Relaxed structures from a DFT study of interstitial N at the coincidence interface of B20 CoSi(001) with Ta-terminated WC-type TaN(0001)

They can include metastable forms and reference structures, such as a clean host or a free molecule. Learned potentials proposed many of the starting structures, and made any amorphous part.

A slab (Co80N64Si80Ta84, net moment 1.5 μB), relaxed in r2SCAN with the first 74 atoms held:
308
Lattice="8.7644 0 0 -4.3822 17.5288 0 0 0 33.45" pbc="T T F"
N 7.292 2.448 13.733
N 1.429 2.474 13.706
N 4.379 2.505 13.719
N -0.018 4.941 13.67
N 2.913 4.954 13.697
N 5.825 4.983 13.695
N -1.473 7.415 13.727
N 1.437 7.44 13.696
N 0.001 9.927 13.716
N 5.828 0.007 13.765
N 4.38 7.473 13.751
N 2.921 9.933 13.775
N 5.842 9.959 13.778
N -1.463 12.439 13.833
N 1.44 12.474 13.785
N 0.008 15.025 13.794
N -1.473 17.503 13.765
N 4.363 17.49 13.776
N 4.381 12.469 13.867
N -2.93 14.991 13.857
N 2.909 14.967 13.851
Ta 2.89 1.722 15.095
Ta 7.297 4.138 15.067
Ta 2.886 6.648 15.109
Ta -1.422 9.074 15.103
Ta 0.023 1.628 15.238
Ta 1.437 4.118 15.25
Ta 4.364 4.226 15.189
Ta 0.008 6.552 15.202
Ta 2.894 11.606 15.223
Ta -1.439 14.159 15.224
Ta -0.01 16.723 15.237
Ta 2.881 16.682 15.194
Ta 5.803 1.726 15.277
Ta 5.821 6.644 15.283
Ta 1.441 9.048 15.258
Ta 4.381 9.159 15.267
Ta 0.008 11.543 15.253
Ta 1.414 14.095 15.29
Ta 5.857 11.592 15.386
Ta 4.412 14.145 15.418
Ta -2.922 16.674 15.365
Co 3.571 2.941 17.19
Co 7.95 3.071 17.195
Co 3.635 7.631 17.232
Co -0.873 7.708 17.216
Si 7.155 0.812 17.318
Si 2.756 5.24 17.264
Si 7.116 5.425 17.272
Si 2.671 0.666 17.35
Si 2.774 9.882 17.358
Si -1.777 9.964 17.398
Co 3.743 12.031 17.443
Co -0.918 12.128 17.419
Co -0.904 16.055 17.429
Co 3.705 16.214 17.409
Si 2.769 14.113 17.507
Si 1.381 12.011 17.594
Si -1.949 14.087 17.613
Si 1.373 16.198 17.593
Si 1.377 7.549 17.685
Si 1.378 2.992 17.815
Si 5.741 3.105 17.772
Co 0.522 5.383 17.993
Co 4.878 5.384 18.036
Si 5.742 7.591 17.963
Co 0.504 9.844 18.002
Co 4.888 0.867 18.053
Co 0.491 0.895 18.177
Co 0.541 14.1 18.211
Si -3.023 16.18 18.212
Co 4.858 9.792 18.264
Si 5.747 11.91 18.281
Co 4.791 14.097 18.467
N -1.473 17.458 5.357
Ta -0.025 1.614 6.537
Ta 2.91 1.603 6.47
Ta 5.846 1.615 6.536
Ta 1.442 4.138 6.501
Ta 4.379 4.139 6.502
Ta 7.293 4.125 6.502
Ta -0.011 6.646 6.502
Ta 2.912 6.645 6.507
Ta 5.833 6.646 6.505
Ta -1.471 9.152 6.529
Ta 1.453 9.152 6.527
Ta 4.373 9.152 6.531
Ta -2.916 16.634 6.504
Ta -0.026 16.635 6.499
Ta -0.01 11.649 6.557
Ta 2.914 11.643 6.556
Ta 5.833 11.648 6.563
Ta -1.471 14.119 6.585
Ta 1.458 14.124 6.569
Ta 4.368 14.124 6.575
Ta 2.912 16.631 6.551
N 7.293 2.443 7.978
N 1.447 2.456 7.983
N 4.373 2.456 7.983
N -0.012 4.965 7.97
N 2.911 4.969 7.969
N 5.833 4.966 7.972
N -1.471 7.475 7.983
N 1.45 7.476 7.983
N 4.374 7.477 7.986
N -0.009 9.979 8.011
N 2.914 9.979 8.014
N 5.833 9.981 8.017
N -1.471 12.48 8.038
N 1.453 12.474 8.038
N 4.373 12.475 8.045
N -2.936 14.966 8.044
N -0.006 14.966 8.038
N 2.914 14.964 8.039
N -1.473 17.47 8.015
N 1.456 17.465 8.012
N 4.367 17.464 8.015
Ta -0.009 1.616 9.41
Ta 2.91 1.623 9.401
Ta 5.83 1.617 9.409
Ta 1.45 4.128 9.386
Ta 4.371 4.129 9.386
Ta 7.293 4.127 9.385
Ta -0.011 6.636 9.39
Ta 2.912 6.639 9.393
Ta 5.833 6.637 9.395
Ta -1.47 9.142 9.417
Ta 1.452 9.142 9.417
Ta 4.374 9.143 9.425
Ta -0.008 11.644 9.449
Ta -2.934 16.641 9.444
Ta -0.008 16.642 9.435
Ta 2.912 16.64 9.443
Ta 2.914 11.643 9.455
Ta 5.834 11.645 9.461
Ta -1.471 14.146 9.466
Ta 1.452 14.142 9.462
Ta 4.375 14.142 9.474
N 7.291 2.448 10.848
N 1.447 2.458 10.847
N 4.373 2.46 10.848
N -0.009 4.96 10.829
N 2.908 4.961 10.834
N 5.83 4.968 10.833
N -1.473 7.462 10.848
N 1.449 7.469 10.845
N 4.376 7.471 10.855
N -0.004 9.97 10.875
N 2.915 9.97 10.886
N 5.831 9.977 10.89
N -1.473 12.474 10.92
N 1.454 12.476 10.91
N 4.378 12.476 10.931
N -2.934 14.977 10.931
N -0.008 14.979 10.914
N 2.916 14.971 10.925
N -1.475 17.476 10.881
N 1.449 17.482 10.884
N 4.375 17.475 10.891
Ta -0.015 1.619 12.309
Ta 2.909 1.627 12.284
Ta 5.83 1.63 12.314
Ta 1.448 4.129 12.283
Ta 4.371 4.136 12.278
Ta 7.288 4.125 12.26
Ta -0.012 6.624 12.28
Ta 2.912 6.63 12.274
Ta 5.829 6.634 12.301
Ta -1.472 9.128 12.298
Ta 1.456 9.131 12.316
Ta 4.377 9.137 12.334
Ta -0.007 11.636 12.346
Ta 2.91 16.648 12.344
Ta -0.01 16.66 12.339
Ta 2.917 11.637 12.358
Ta 5.835 11.64 12.388
Ta -1.467 14.145 12.376
Ta 1.453 14.146 12.371
Ta 4.375 14.142 12.411
Ta -2.934 16.648 12.369
Co 2.654 4.358 19.348
Co 7.028 4.379 19.321
Si 3.553 2.198 19.438
Si 7.911 2.226 19.433
Si 3.536 6.64 19.417
Si -0.828 6.656 19.398
Co -1.706 8.826 19.433
Co 2.614 8.778 19.385
Co 2.62 17.488 19.428
Si -0.797 11.049 19.536
Co -1.684 17.503 19.517
Si 3.515 11.03 19.581
Co 2.608 13.117 19.561
Si -0.812 15.351 19.624
Si 3.489 15.407 19.643
Co -1.705 13.162 19.663
Si 0.514 4.417 20.173
Si 4.902 4.428 20.193
Si 0.512 8.826 20.215
Si 0.512 0.045 20.337
Si 4.908 0.025 20.29
Co 1.411 2.176 20.325
Co 5.784 2.165 20.296
Co 1.396 6.553 20.296
Co 5.795 6.572 20.286
Si 4.908 8.811 20.311
Co 1.399 10.925 20.436
Si 0.522 13.182 20.379
Co 5.797 10.948 20.452
Si 4.899 13.185 20.495
Co -2.973 15.337 20.509
Co 1.392 15.306 20.482
Co 3.605 3.117 21.578
Co 7.964 3.119 21.563
Si 2.716 5.241 21.619
Si 7.094 5.246 21.611
Co -0.769 7.484 21.58
Co 3.586 7.478 21.589
Si 2.715 0.881 21.703
Si 7.08 0.88 21.69
Si -1.645 9.623 21.703
Si 2.713 9.6 21.713
Co -0.769 11.858 21.73
Co 3.564 11.852 21.729
Co -0.771 16.271 21.731
Co 3.57 16.283 21.72
Si -1.658 14.021 21.823
Si 2.706 14.01 21.801
Si 1.337 3.065 22.448
Si 5.727 3.064 22.452
Co 0.468 5.301 22.489
Co 4.852 5.295 22.501
Si 1.354 7.431 22.465
Si 5.73 7.42 22.463
Co 0.463 0.926 22.565
Co 4.855 0.927 22.567
Co 0.471 9.664 22.578
Co 4.856 9.661 22.587
Si 1.346 11.804 22.585
Si 5.734 11.804 22.591
Si -3.055 16.219 22.583
Si 1.341 16.218 22.579
Co 0.48 14.06 22.669
Co 4.844 14.054 22.666
Co 2.652 4.368 23.777
Co 7.04 4.373 23.779
Co -1.726 8.723 23.814
Co 2.654 8.731 23.846
Co 2.656 0.002 23.863
Co 7.036 0.006 23.873
Si 3.545 2.249 23.882
Si 7.924 2.248 23.881
Si -0.829 6.597 23.875
Si 3.55 6.601 23.874
Co -1.726 13.125 23.928
Co 2.644 13.126 23.923
Si -0.829 10.974 23.963
Si 3.545 10.965 23.969
Si -0.843 15.383 23.981
Si 3.542 15.387 23.98
Si 0.52 0.069 24.746
Si 4.907 0.072 24.748
Co 1.411 2.215 24.707
Co 5.794 2.217 24.71
Si 0.53 4.434 24.676
Si 4.916 4.434 24.677
Co 1.414 6.571 24.698
Co 5.797 6.575 24.701
Si 0.537 8.795 24.726
Si 4.921 8.794 24.731
Co 5.805 10.934 24.774
Co 1.408 10.953 24.791
Si 0.528 13.189 24.806
Si 4.911 13.184 24.797
Co 1.415 15.349 24.795
Co -2.976 15.361 24.796
Co 3.551 3.152 25.977
Co 7.933 3.151 25.978
Co -0.827 7.503 25.987
Co 3.558 7.496 25.993
Co -0.832 11.877 26.07
Co 3.553 11.88 26.067
Co -0.83 16.305 26.055
Co 3.544 16.302 26.062
Si 2.675 0.931 26.285
Si 7.057 0.929 26.284
Si 2.676 5.281 26.252
Si 7.058 5.281 26.252
Si -1.702 9.633 26.313
Si 2.684 9.631 26.299
Si -1.697 14.048 26.326
Si 2.679 14.043 26.34
Co 0.488 5.335 26.817
Co 4.872 5.334 26.818
Co 0.488 0.985 26.857
Co 4.871 0.988 26.858
Si 1.311 3.147 26.867
Si 5.694 3.147 26.871
Si 1.318 7.487 26.881
Si 5.698 7.486 26.889
Co 0.493 9.695 26.871
Co 4.876 9.688 26.884
Si 1.319 11.891 26.947
Si 5.69 11.873 26.948
Co 0.49 14.111 26.916
Co 4.877 14.111 26.911
Si -3.071 16.305 26.932
Si 1.308 16.303 26.942

A slab (Co80N64Si80Ta84, net moment 0.8 μB), relaxed in r2SCAN with the first 74 atoms held:
308
Lattice="8.7644 0 0 -4.3822 17.5288 0 0 0 33.45" pbc="T T F"
N 7.292 2.448 13.733
N 1.429 2.474 13.706
N 4.379 2.505 13.719
N -0.018 4.941 13.67
N 2.913 4.954 13.697
N 5.825 4.983 13.695
N -1.473 7.415 13.727
N 1.437 7.44 13.696
N 0.001 9.927 13.716
N 5.828 0.007 13.765
N 4.38 7.473 13.751
N 2.921 9.933 13.775
N 5.842 9.959 13.778
N -1.463 12.439 13.833
N 1.44 12.474 13.785
N 0.008 15.025 13.794
N -1.473 17.503 13.765
N 4.363 17.49 13.776
N 4.381 12.469 13.867
N -2.93 14.991 13.857
N 2.909 14.967 13.851
Ta 2.89 1.722 15.095
Ta 7.297 4.138 15.067
Ta 2.886 6.648 15.109
Ta -1.422 9.074 15.103
Ta 0.023 1.628 15.238
Ta 1.437 4.118 15.25
Ta 4.364 4.226 15.189
Ta 0.008 6.552 15.202
Ta 2.894 11.606 15.223
Ta -1.439 14.159 15.224
Ta -0.01 16.723 15.237
Ta 2.881 16.682 15.194
Ta 5.803 1.726 15.277
Ta 5.821 6.644 15.283
Ta 1.441 9.048 15.258
Ta 4.381 9.159 15.267
Ta 0.008 11.543 15.253
Ta 1.414 14.095 15.29
Ta 5.857 11.592 15.386
Ta 4.412 14.145 15.418
Ta -2.922 16.674 15.365
Co 3.571 2.941 17.19
Co 7.95 3.071 17.195
Co 3.635 7.631 17.232
Co -0.873 7.708 17.216
Si 7.155 0.812 17.318
Si 2.756 5.24 17.264
Si 7.116 5.425 17.272
Si 2.671 0.666 17.35
Si 2.774 9.882 17.358
Si -1.777 9.964 17.398
Co 3.743 12.031 17.443
Co -0.918 12.128 17.419
Co -0.904 16.055 17.429
Co 3.705 16.214 17.409
Si 2.769 14.113 17.507
Si 1.381 12.011 17.594
Si -1.949 14.087 17.613
Si 1.373 16.198 17.593
Si 1.377 7.549 17.685
Si 1.378 2.992 17.815
Si 5.741 3.105 17.772
Co 0.522 5.383 17.993
Co 4.878 5.384 18.036
Si 5.742 7.591 17.963
Co 0.504 9.844 18.002
Co 4.888 0.867 18.053
Co 0.491 0.895 18.177
Co 0.541 14.1 18.211
Si -3.023 16.18 18.212
Co 4.858 9.792 18.264
Si 5.747 11.91 18.281
Co 4.791 14.097 18.467
N -1.214 5.647 5.444
Ta 7.181 4.032 6.444
Ta 5.805 6.657 6.438
Ta 0.007 6.767 6.447
Ta -0.028 1.598 6.529
Ta 2.887 1.592 6.534
Ta 5.799 1.572 6.528
Ta 1.469 4.092 6.497
Ta 4.306 4.087 6.516
Ta 2.91 6.645 6.505
Ta -1.47 9.217 6.535
Ta 1.465 9.193 6.533
Ta 4.383 9.156 6.532
Ta -0.008 11.675 6.563
Ta 2.918 11.665 6.556
Ta 5.833 11.671 6.565
Ta -1.473 14.148 6.573
Ta 1.451 14.147 6.57
Ta 4.372 14.145 6.577
Ta -2.941 16.627 6.554
Ta -0.017 16.623 6.55
Ta 2.911 16.626 6.558
N 5.819 4.949 7.942
N -0.003 4.956 7.947
N 1.442 2.44 7.986
N 4.358 2.433 7.992
N 7.295 2.408 8.001
N 2.903 4.955 7.97
N -1.463 7.493 7.956
N 1.49 7.486 7.991
N 4.381 7.474 7.958
N -0.001 9.997 8.014
N 2.923 9.988 8.014
N 5.835 9.994 8.019
N -1.471 12.488 8.047
N 1.455 12.483 8.041
N 4.375 12.483 8.047
N -2.935 14.972 8.048
N -0.012 14.971 8.043
N 2.913 14.97 8.047
N -1.48 17.463 8.018
N 1.444 17.46 8.021
N 4.367 17.463 8.021
Ta -0.015 1.611 9.417
Ta 2.904 1.614 9.416
Ta 5.829 1.612 9.416
Ta 1.439 4.128 9.381
Ta 4.368 4.123 9.389
Ta 7.293 4.123 9.364
Ta -0.005 6.636 9.368
Ta 2.918 6.636 9.39
Ta 5.837 6.635 9.372
Ta -1.466 9.147 9.416
Ta 1.46 9.146 9.419
Ta 4.38 9.146 9.422
Ta -0.014 16.641 9.446
Ta 2.917 11.648 9.456
Ta -0.006 11.65 9.454
Ta 5.835 11.65 9.465
Ta -1.472 14.146 9.471
Ta 1.452 14.144 9.466
Ta 4.373 14.144 9.479
Ta -2.936 16.64 9.454
Ta 2.909 16.638 9.451
N 7.289 2.449 10.848
N -0.012 4.961 10.816
N 2.906 4.96 10.831
N 5.831 4.969 10.821
N -1.472 7.46 10.834
N 1.451 7.468 10.839
N 4.381 7.47 10.845
N 1.442 2.458 10.851
N 4.372 2.458 10.852
N -0.002 9.971 10.876
N 2.919 9.972 10.885
N 5.833 9.978 10.888
N -1.472 12.475 10.924
N 1.455 12.477 10.913
N 4.379 12.478 10.934
N -2.934 14.976 10.936
N -0.009 14.977 10.918
N 2.915 14.971 10.928
N -1.477 17.474 10.89
N 1.448 17.481 10.89
N 4.372 17.474 10.896
Ta -0.017 1.62 12.311
Ta 2.907 1.628 12.289
Ta 5.829 1.631 12.316
Ta 1.447 4.13 12.281
Ta 4.371 4.138 12.277
Ta 7.287 4.127 12.253
Ta -0.012 6.623 12.272
Ta 2.913 6.63 12.272
Ta 5.83 6.634 12.293
Ta -1.47 9.126 12.296
Ta 1.456 9.13 12.316
Ta 4.378 9.136 12.332
Ta -0.006 11.635 12.348
Ta 2.91 16.648 12.348
Ta -0.011 16.66 12.344
Ta 2.918 11.637 12.359
Ta 5.836 11.64 12.39
Ta -1.467 14.144 12.379
Ta 1.453 14.145 12.373
Ta 4.375 14.142 12.414
Ta -2.935 16.648 12.374
Co 2.654 4.357 19.347
Co 7.028 4.379 19.321
Si 3.552 2.197 19.438
Si 7.912 2.226 19.433
Si 3.535 6.64 19.416
Si -0.827 6.657 19.399
Co -1.703 8.825 19.434
Co 2.612 8.778 19.385
Co 2.62 17.487 19.428
Si -0.8 11.05 19.538
Co -1.684 17.503 19.516
Si 3.517 11.028 19.581
Co 2.608 13.116 19.56
Si -0.813 15.351 19.624
Si 3.489 15.406 19.643
Co -1.705 13.165 19.66
Si 0.515 4.417 20.173
Si 4.902 4.428 20.193
Si 0.512 8.826 20.217
Si 0.512 0.044 20.337
Si 4.908 0.025 20.29
Co 1.41 2.176 20.325
Co 5.784 2.165 20.296
Co 1.397 6.553 20.296
Co 5.795 6.572 20.285
Si 4.909 8.813 20.31
Co 1.401 10.927 20.433
Si 0.521 13.179 20.376
Co 5.795 10.949 20.455
Si 4.9 13.184 20.494
Co -2.974 15.337 20.509
Co 1.391 15.303 20.483
Co 3.605 3.117 21.578
Co 7.964 3.119 21.563
Si 2.716 5.241 21.619
Si 7.094 5.247 21.612
Co -0.772 7.484 21.58
Co 3.587 7.478 21.588
Si 2.715 0.881 21.702
Si 7.08 0.88 21.69
Si -1.645 9.623 21.704
Si 2.712 9.599 21.712
Co -0.768 11.863 21.735
Co 3.562 11.852 21.728
Co -0.77 16.271 21.731
Co 3.57 16.282 21.72
Si -1.659 14.021 21.821
Si 2.706 14.009 21.801
Si 1.337 3.064 22.448
Si 5.727 3.064 22.451
Co 0.469 5.3 22.49
Co 4.853 5.295 22.5
Si 1.354 7.43 22.465
Si 5.731 7.421 22.463
Co 0.463 0.926 22.565
Co 4.855 0.926 22.567
Co 0.472 9.659 22.578
Co 4.854 9.661 22.587
Si 1.346 11.8 22.585
Si 5.733 11.804 22.59
Si -3.055 16.218 22.582
Si 1.341 16.217 22.579
Co 0.477 14.058 22.672
Co 4.844 14.052 22.666
Co 2.652 4.368 23.777
Co 7.04 4.373 23.778
Co -1.725 8.722 23.816
Co 2.656 8.729 23.845
Co 2.656 0.002 23.862
Co 7.036 0.005 23.873
Si 3.545 2.248 23.881
Si 7.924 2.247 23.881
Si -0.829 6.596 23.874
Si 3.55 6.6 23.874
Co -1.724 13.124 23.927
Co 2.642 13.125 23.923
Si -0.827 10.972 23.962
Si 3.545 10.965 23.969
Si -0.844 15.384 23.98
Si 3.542 15.386 23.979
Si 0.52 0.068 24.746
Si 4.907 0.072 24.747
Co 1.411 2.214 24.707
Co 5.794 2.216 24.71
Si 0.53 4.433 24.676
Si 4.916 4.433 24.677
Co 1.415 6.57 24.698
Co 5.798 6.574 24.7
Si 0.538 8.793 24.725
Si 4.921 8.793 24.73
Co 5.805 10.935 24.774
Co 1.409 10.951 24.792
Si 0.529 13.187 24.807
Si 4.91 13.183 24.796
Co 1.415 15.347 24.794
Co -2.975 15.359 24.795
Co 3.551 3.151 25.977
Co 7.933 3.15 25.978
Co -0.827 7.501 25.987
Co 3.559 7.495 25.993
Co -0.832 11.876 26.069
Co 3.553 11.879 26.066
Co -0.83 16.305 26.055
Co 3.544 16.301 26.061
Si 2.675 0.93 26.285
Si 7.057 0.928 26.284
Si 2.676 5.28 26.252
Si 7.059 5.279 26.251
Si -1.7 9.631 26.309
Si 2.685 9.63 26.298
Si -1.698 14.047 26.329
Si 2.679 14.042 26.341
Co 0.489 5.334 26.817
Co 4.872 5.333 26.817
Co 0.488 0.984 26.856
Co 4.871 0.987 26.858
Si 1.312 3.145 26.866
Si 5.694 3.146 26.87
Si 1.319 7.485 26.881
Si 5.699 7.485 26.888
Co 0.494 9.693 26.871
Co 4.878 9.688 26.882
Si 1.319 11.889 26.948
Si 5.69 11.874 26.946
Co 0.489 14.11 26.917
Co 4.876 14.111 26.91
Si -3.072 16.304 26.932
Si 1.308 16.302 26.941

A slab (Co80N64Si80Ta84, net moment 0.4 μB), relaxed in r2SCAN with the first 74 atoms held:
308
Lattice="8.7644 0 0 -4.3822 17.5288 0 0 0 33.45" pbc="T T F"
N 7.292 2.448 13.733
N 1.429 2.474 13.706
N 4.379 2.505 13.719
N -0.018 4.941 13.67
N 2.913 4.954 13.697
N 5.825 4.983 13.695
N -1.473 7.415 13.727
N 1.437 7.44 13.696
N 0.001 9.927 13.716
N 5.828 0.007 13.765
N 4.38 7.473 13.751
N 2.921 9.933 13.775
N 5.842 9.959 13.778
N -1.463 12.439 13.833
N 1.44 12.474 13.785
N 0.008 15.025 13.794
N -1.473 17.503 13.765
N 4.363 17.49 13.776
N 4.381 12.469 13.867
N -2.93 14.991 13.857
N 2.909 14.967 13.851
Ta 2.89 1.722 15.095
Ta 7.297 4.138 15.067
Ta 2.886 6.648 15.109
Ta -1.422 9.074 15.103
Ta 0.023 1.628 15.238
Ta 1.437 4.118 15.25
Ta 4.364 4.226 15.189
Ta 0.008 6.552 15.202
Ta 2.894 11.606 15.223
Ta -1.439 14.159 15.224
Ta -0.01 16.723 15.237
Ta 2.881 16.682 15.194
Ta 5.803 1.726 15.277
Ta 5.821 6.644 15.283
Ta 1.441 9.048 15.258
Ta 4.381 9.159 15.267
Ta 0.008 11.543 15.253
Ta 1.414 14.095 15.29
Ta 5.857 11.592 15.386
Ta 4.412 14.145 15.418
Ta -2.922 16.674 15.365
Co 3.571 2.941 17.19
Co 7.95 3.071 17.195
Co 3.635 7.631 17.232
Co -0.873 7.708 17.216
Si 7.155 0.812 17.318
Si 2.756 5.24 17.264
Si 7.116 5.425 17.272
Si 2.671 0.666 17.35
Si 2.774 9.882 17.358
Si -1.777 9.964 17.398
Co 3.743 12.031 17.443
Co -0.918 12.128 17.419
Co -0.904 16.055 17.429
Co 3.705 16.214 17.409
Si 2.769 14.113 17.507
Si 1.381 12.011 17.594
Si -1.949 14.087 17.613
Si 1.373 16.198 17.593
Si 1.377 7.549 17.685
Si 1.378 2.992 17.815
Si 5.741 3.105 17.772
Co 0.522 5.383 17.993
Co 4.878 5.384 18.036
Si 5.742 7.591 17.963
Co 0.504 9.844 18.002
Co 4.888 0.867 18.053
Co 0.491 0.895 18.177
Co 0.541 14.1 18.211
Si -3.023 16.18 18.212
Co 4.858 9.792 18.264
Si 5.747 11.91 18.281
Co 4.791 14.097 18.467
Ta 7.186 4.692 4.98
N -0.619 3.185 5.571
Ta 2.957 1.631 6.537
Ta 5.965 1.745 6.548
Ta 1.274 4.146 6.489
Ta 4.427 4.21 6.502
Ta -0.066 6.577 6.516
Ta 2.873 6.6 6.505
Ta 5.809 6.595 6.54
Ta 1.443 9.135 6.524
Ta 4.356 9.139 6.522
Ta -1.48 9.15 6.522
Ta 0.051 1.574 6.551
Ta -0.01 11.654 6.551
Ta 2.91 11.656 6.551
Ta 5.831 11.651 6.559
Ta -1.459 14.146 6.562
Ta 4.376 14.15 6.57
Ta 1.457 14.159 6.562
Ta -2.893 16.623 6.559
Ta 0.034 16.674 6.553
Ta 2.925 16.675 6.565
N 1.461 2.437 7.996
N 4.399 2.457 7.986
N 0.045 4.993 8.034
N 2.884 4.965 7.95
N 5.746 5.008 8.041
N -1.482 7.475 7.998
N 1.451 7.487 7.978
N 4.343 7.49 7.987
N -0.016 9.98 8.001
N 2.907 9.982 8.003
N 5.828 9.981 8.007
N -1.469 12.479 8.032
N 1.454 12.48 8.028
N 4.374 12.479 8.035
N -2.92 14.97 8.041
N 0.001 14.979 8.028
N 2.92 14.972 8.036
N 4.389 17.442 8.036
N -1.449 17.478 8.014
N 1.466 17.476 8.013
N 7.304 2.36 8.07
Ta 7.287 4.123 9.303
Ta -0.008 1.604 9.428
Ta 2.92 1.62 9.413
Ta 5.842 1.611 9.421
Ta 1.449 4.131 9.386
Ta 4.359 4.135 9.386
Ta -0.011 6.635 9.394
Ta 2.9 6.646 9.392
Ta 5.817 6.64 9.402
Ta -1.475 9.142 9.416
Ta 1.447 9.144 9.414
Ta 4.367 9.146 9.421
Ta -0.009 11.644 9.444
Ta 2.913 11.645 9.449
Ta -0.001 16.643 9.443
Ta 5.834 11.645 9.456
Ta -1.465 14.143 9.462
Ta 1.457 14.143 9.458
Ta 4.378 14.14 9.472
Ta -2.921 16.636 9.455
Ta 2.921 16.634 9.453
N 7.293 2.45 10.849
N -0.014 4.957 10.823
N 2.903 4.963 10.838
N 5.829 4.965 10.828
N 1.446 7.473 10.848
N 1.45 2.457 10.861
N 4.375 2.459 10.86
N -1.478 7.466 10.857
N 4.368 7.477 10.857
N -0.007 9.972 10.874
N 2.912 9.974 10.884
N 5.829 9.979 10.888
N -1.472 12.474 10.917
N 1.454 12.476 10.907
N 4.378 12.477 10.928
N -2.929 14.972 10.932
N -0.005 14.976 10.913
N 2.919 14.967 10.923
N -1.469 17.473 10.89
N 1.455 17.477 10.893
N 4.381 17.467 10.903
Ta 7.287 4.127 12.24
Ta -0.014 1.62 12.311
Ta 2.911 1.628 12.289
Ta 5.831 1.631 12.315
Ta 1.446 4.13 12.281
Ta 4.371 4.138 12.276
Ta -0.015 6.623 12.277
Ta 2.91 6.631 12.274
Ta 5.828 6.634 12.299
Ta -1.473 9.128 12.297
Ta 1.454 9.131 12.314
Ta 4.375 9.138 12.332
Ta -0.007 11.636 12.344
Ta 2.913 16.646 12.348
Ta -0.007 16.659 12.342
Ta 2.917 11.637 12.355
Ta 5.835 11.64 12.386
Ta -1.465 14.143 12.375
Ta 1.454 14.144 12.37
Ta 4.377 14.14 12.411
Ta -2.931 16.647 12.373
Co 2.654 4.357 19.347
Co 7.028 4.379 19.321
Si 3.553 2.198 19.438
Si 7.911 2.226 19.433
Si 3.536 6.64 19.416
Si -0.827 6.656 19.399
Co -1.704 8.826 19.433
Co 2.613 8.778 19.385
Co 2.62 17.488 19.428
Si -0.799 11.05 19.538
Co -1.684 17.503 19.516
Si 3.516 11.029 19.581
Co 2.608 13.116 19.561
Si -0.812 15.351 19.624
Si 3.49 15.407 19.643
Co -1.705 13.164 19.661
Si 0.515 4.417 20.173
Si 4.902 4.428 20.192
Si 0.512 8.826 20.216
Si 0.512 0.044 20.337
Si 4.908 0.025 20.29
Co 1.41 2.176 20.325
Co 5.784 2.165 20.296
Co 1.397 6.553 20.295
Co 5.795 6.572 20.285
Si 4.909 8.812 20.31
Co 1.4 10.926 20.434
Si 0.521 13.181 20.378
Co 5.795 10.948 20.453
Si 4.9 13.184 20.494
Co -2.973 15.337 20.509
Co 1.391 15.305 20.482
Co 3.605 3.117 21.577
Co 7.964 3.119 21.562
Si 2.716 5.241 21.618
Si 7.094 5.247 21.611
Co -0.771 7.484 21.579
Co 3.587 7.478 21.588
Si 2.715 0.881 21.702
Si 7.08 0.88 21.69
Si -1.645 9.623 21.703
Si 2.713 9.6 21.712
Co -0.768 11.86 21.733
Co 3.563 11.852 21.728
Co -0.77 16.271 21.731
Co 3.57 16.283 21.72
Si -1.658 14.021 21.822
Si 2.706 14.01 21.801
Si 1.337 3.065 22.447
Si 5.727 3.064 22.451
Co 0.468 5.301 22.489
Co 4.853 5.295 22.5
Si 1.354 7.431 22.464
Si 5.731 7.421 22.463
Co 0.463 0.926 22.565
Co 4.855 0.927 22.567
Co 0.472 9.662 22.577
Co 4.855 9.661 22.587
Si 1.346 11.803 22.585
Si 5.734 11.804 22.591
Si -3.055 16.218 22.583
Si 1.341 16.218 22.579
Co 0.48 14.06 22.67
Co 4.844 14.053 22.665
Co 2.652 4.368 23.776
Co 7.04 4.373 23.778
Co -1.725 8.723 23.815
Co 2.655 8.73 23.845
Co 2.656 0.002 23.862
Co 7.036 0.006 23.873
Si 3.545 2.248 23.881
Si 7.924 2.248 23.881
Si -0.829 6.597 23.874
Si 3.55 6.6 23.874
Co -1.725 13.125 23.927
Co 2.643 13.126 23.923
Si -0.828 10.973 23.962
Si 3.545 10.965 23.969
Si -0.843 15.383 23.98
Si 3.542 15.386 23.98
Si 0.52 0.068 24.746
Si 4.907 0.072 24.747
Co 1.411 2.215 24.706
Co 5.794 2.217 24.71
Si 0.53 4.434 24.676
Si 4.916 4.434 24.677
Co 1.414 6.571 24.698
Co 5.798 6.575 24.7
Si 0.537 8.795 24.725
Si 4.921 8.794 24.73
Co 5.805 10.935 24.774
Co 1.409 10.952 24.791
Si 0.528 13.188 24.806
Si 4.91 13.184 24.796
Co 1.415 15.349 24.794
Co -2.976 15.36 24.795
Co 3.551 3.152 25.977
Co 7.933 3.151 25.978
Co -0.827 7.502 25.987
Co 3.558 7.496 25.992
Co -0.832 11.877 26.069
Co 3.553 11.88 26.066
Co -0.83 16.305 26.055
Co 3.544 16.302 26.062
Si 2.675 0.931 26.284
Si 7.057 0.929 26.284
Si 2.676 5.28 26.251
Si 7.058 5.28 26.251
Si -1.7 9.632 26.31
Si 2.685 9.631 26.298
Si -1.697 14.048 26.326
Si 2.679 14.043 26.34
Co 0.489 5.335 26.816
Co 4.872 5.334 26.817
Co 0.488 0.985 26.856
Co 4.871 0.988 26.858
Si 1.312 3.146 26.866
Si 5.694 3.147 26.87
Si 1.319 7.486 26.881
Si 5.699 7.486 26.888
Co 0.494 9.694 26.871
Co 4.878 9.688 26.883
Si 1.319 11.89 26.947
Si 5.69 11.874 26.946
Co 0.489 14.111 26.916
Co 4.877 14.111 26.91
Si -3.071 16.305 26.932
Si 1.308 16.303 26.941
